Relaxed crystal structures

Tl5NdS4 (C2/m), relaxed in HSEsol:
{"group": "C2/m", "cell": {"a": 18.15, "b": 4.105, "c": 8.388, "beta": 111.27}, "sites": [["Tl", "2a", 0, 0, 0], ["Tl", "4i", 0.3073, 0, 0.1919], ["Tl", "4i", 0.3452, 0, 0.6974], ["Nd", "2c", 0, 0, 0.5], ["S", "4i", 0.1622, 0, 0.5438], ["S", "4i", 0.4693, 0, 0.2538]]}

InSbTe3 (R3m), relaxed in HSEsol:
{"group": "R3m", "cell": {"a": 4.236, "c": 30.133}, "sites": [["In", "3a", 0, 0, 0], ["Sb", "3a", 0, 0, 0.2049], ["Te", "3a", 0, 0, 0.3824], ["Te", "3a", 0, 0, 0.604], ["Te", "3a", 0, 0, 0.8167]]}

TiPtGe (F-43m), relaxed in HSEsol:
{"group": "F-43m", "cell": {"a": 5.887}, "sites": [["Ti", "4a", 0, 0, 0], ["Pt", "4c", 0.25, 0.25, 0.25], ["Ge", "4b", 0.5, 0.5, 0.5]]}

Zn2GeS4 (I-42m), relaxed in HSEsol:
{"group": "I-42m", "cell": {"a": 5.422, "c": 9.899}, "sites": [["Zn", "4d", 0, 0.5, 0.25], ["Ge", "2a", 0, 0, 0], ["S", "8i", 0.2454, 0.2454, 0.1168]]}

Zn2GeS4 (I-4), relaxed in HSEsol:
{"group": "I-4", "cell": {"a": 5.172, "c": 10.548}, "sites": [["Ge", "2a", 0, 0, 0], ["Zn", "2b", 0, 0, 0.5], ["Zn", "2c", 0, 0.5, 0.25], ["S", "8g", 0.2538, 0.2256, 0.1282]]}

ZnGa2Te4 (I-4), relaxed in HSEsol:
{"group": "I-4", "cell": {"a": 5.948, "c": 11.73}, "sites": [["Zn", "2a", 0, 0, 0], ["Ga", "2b", 0, 0, 0.5], ["Ga", "2c", 0, 0.5, 0.25], ["Te", "8g", 0.2324, 0.2635, 0.6338]]}

Mg2HgSe3 (Cmc21), relaxed in HSEsol:
{"group": "Cmc2_1", "cell": {"a": 12.667, "b": 7.321, "c": 6.897}, "sites": [["Mg", "8b", 0.1679, 0.3331, 0], ["Hg", "4a", 0, 0.1714, 0.5012], ["Se", "8b", 0.1709, 0.3391, 0.3716], ["Se", "4a", 0, 0.1724, 0.8845]]}
